Relaxed surfaces of RhCu2Al7 (P4/mnc)

Miller indices refer to the conventional cell with roughly a = 6.4 Å, c = 14.7 Å. A slab's termination, or an adsorbate's site, needn't be the most stable one. Unless it was free, the lattice is the bulk crystal's, which may come from another functional.

A (116) slab (140 Al, 40 Cu and 20 Rh atoms), relaxed in r2SCAN:
200
Lattice="9.0123 0 0 0 30.799 0 0 0 24.5663" pbc="T T F"
Al 1.558 13.795 7.283
Al 7.455 29.195 7.283
Cu 3.646 1.026 7.424
Al 2.789 3.341 7.426
Cu 5.366 16.426 7.424
Al 6.223 18.741 7.426
Al 8.12 12.882 7.466
Al 0.893 28.281 7.466
Al 2.141 8.59 7.571
Rh 4.445 9.585 7.634
Al 6.872 23.989 7.571
Rh 4.567 24.984 7.634
Cu 6.001 0.327 7.733
Cu 3.011 15.726 7.733
Al 5.379 2.71 7.779
Al 0.242 3.935 7.833
Al 4.816 7.169 7.775
Al 3.633 18.109 7.779
Al 8.77 19.334 7.833
Al 4.196 22.569 7.775
Al 5.557 11.811 8.005
Al 3.456 27.21 8.005
Al 8.532 7.579 8.056
Al 0.48 22.978 8.056
Al 2.769 11.275 8.166
Al 6.243 26.675 8.166
Al 7.851 1.753 8.335
Al 1.161 17.153 8.335
Al 2.189 5.944 8.41
Cu 6.212 14.255 8.359
Al 6.823 21.343 8.41
Cu 2.8 29.655 8.359
Rh 4.446 4.902 8.477
Al 0.106 10.205 8.531
Rh 4.567 20.301 8.477
Al 8.906 25.604 8.531
Cu 3.78 13.556 8.626
Cu 5.233 28.956 8.626
Al 1.63 1.198 8.714
Al 7.382 16.597 8.714
Al 6.437 9.372 9.045
Al 2.575 24.771 9.045
Al 6.771 4.547 9.199
Al 2.241 19.946 9.199
Cu 0.9 12.464 9.374
Cu 8.112 27.863 9.374
Al 4.424 0.419 9.694
Rh 8.997 5.652 9.651
Cu 7.471 11.694 9.748
Al 4.588 15.818 9.694
Rh 0.016 21.052 9.651
Cu 1.541 27.093 9.748
Al 3.681 9.01 9.798
Al 1.9 14.843 9.817
Al 5.331 24.409 9.798
Al 7.112 30.243 9.817
Al 8.184 14.151 9.925
Al 0.828 29.551 9.925
Al 3.557 3.293 10.113
Al 5.455 18.692 10.113
Al 1.091 7.926 10.253
Al 7.922 23.326 10.253
Al 0.868 3.292 10.421
Al 8.144 18.692 10.421
Al 5.59 13.266 10.546
Al 3.423 28.665 10.546
Rh 8.948 0.993 10.58
Al 4.496 6.177 10.58
Al 7.339 7.222 10.599
Cu 1.712 10.362 10.558
Rh 0.064 16.392 10.58
Al 4.517 21.576 10.58
Al 1.674 22.622 10.599
Cu 7.3 25.761 10.558
Al 6.733 2.181 10.824
Al 2.918 12.5 10.85
Al 2.28 17.581 10.824
Al 6.094 27.9 10.85
Cu 8.276 9.586 10.973
Cu 0.736 24.985 10.973
Al 1.762 5.568 11.444
Cu 5.398 8.482 11.439
Al 7.25 20.967 11.444
Cu 3.615 23.882 11.439
Al 2.225 0.519 11.543
Al 6.787 15.918 11.543
Al 7.952 4.817 11.793
Al 6.29 10.854 11.801
Al 0.074 11.967 11.755
Al 1.061 20.216 11.793
Al 2.722 26.254 11.801
Al 8.938 27.367 11.755
Rh 4.448 1.692 11.864
Cu 2.942 7.769 11.923
Rh 4.564 17.091 11.864
Cu 6.07 23.168 11.923
Al 5.362 3.983 12.271
Al 3.65 10.147 12.295
Al 0.864 14.765 12.283
Al 3.625 14.765 12.283
Al 3.65 19.382 12.271
Al 5.362 25.546 12.295
Al 5.387 30.164 12.283
Al 8.149 30.164 12.283
Cu 6.07 6.361 12.644
Cu 2.942 21.76 12.644
Rh 4.564 12.438 12.702
Rh 4.448 27.837 12.702
Al 8.938 2.162 12.811
Al 2.722 3.275 12.765
Al 1.061 9.313 12.773
Al 0.074 17.562 12.811
Al 6.29 18.675 12.765
Al 7.952 24.713 12.773
Al 6.787 13.611 13.023
Al 2.225 29.01 13.023
Cu 3.615 5.647 13.127
Al 7.25 8.562 13.122
Cu 5.398 21.047 13.127
Al 1.762 23.962 13.122
Cu 0.736 4.544 13.593
Cu 8.276 19.943 13.593
Al 6.094 1.629 13.717
Al 2.28 11.948 13.742
Al 2.918 17.029 13.717
Al 6.733 27.348 13.742
Al 3.423 0.864 14.02
Cu 7.3 3.768 14.008
Al 1.674 6.907 13.967
Al 4.517 7.953 13.986
Rh 0.064 13.137 13.986
Al 5.59 16.263 14.02
Cu 1.712 19.167 14.008
Al 7.339 22.307 13.967
Al 4.496 23.352 13.986
Rh 8.948 28.536 13.986
Al 8.144 10.837 14.145
Al 0.868 26.237 14.145
Al 7.922 6.203 14.313
Al 1.091 21.603 14.313
Al 5.455 10.837 14.453
Al 3.557 26.236 14.453
Al 8.184 15.378 14.641
Al 0.828 30.777 14.641
Al 1.9 14.686 14.749
Al 7.112 30.085 14.749
Cu 1.541 2.436 14.819
Al 5.331 5.12 14.768
Cu 7.471 17.835 14.819
Al 3.681 20.519 14.768
Rh 0.016 8.477 14.916
Al 4.588 13.711 14.872
Rh 8.997 23.877 14.916
Al 4.424 29.11 14.872
Cu 8.112 1.666 15.193
Cu 0.9 17.065 15.193
Al 2.241 9.583 15.367
Al 6.771 24.982 15.367
Al 2.575 4.758 15.522
Al 6.437 20.157 15.522
Cu 5.233 0.573 15.94
Al 7.382 12.932 15.853
Cu 3.78 15.973 15.94
Al 1.63 28.331 15.853
Al 8.906 3.925 16.036
Al 0.106 19.324 16.036
Rh 4.567 9.228 16.089
Rh 4.446 24.627 16.089
Al 6.823 8.186 16.156
Al 1.161 12.376 16.231
Cu 6.212 15.274 16.208
Al 2.189 23.585 16.156
Al 7.851 27.776 16.231
Cu 2.8 30.673 16.208
Al 6.243 2.854 16.4
Al 2.769 18.254 16.4
Al 0.48 6.551 16.51
Al 8.532 21.95 16.51
Al 3.456 2.319 16.561
Al 5.557 17.719 16.561
Al 8.77 10.195 16.733
Al 0.242 25.594 16.733
Al 4.196 6.96 16.791
Al 3.633 11.42 16.787
Cu 3.011 13.803 16.833
Al 4.816 22.36 16.791
Al 5.379 26.819 16.787
Cu 6.001 29.202 16.833
Rh 4.567 4.545 16.932
Rh 4.445 19.944 16.932
Al 6.872 5.54 16.995
Al 2.141 20.939 16.995
Al 0.893 1.248 17.101
Al 6.223 10.788 17.14
Cu 5.366 13.103 17.142
Al 8.12 16.647 17.101
Al 2.789 26.188 17.14
Cu 3.646 28.503 17.142
Al 7.455 0.334 17.283
Al 1.558 15.734 17.283
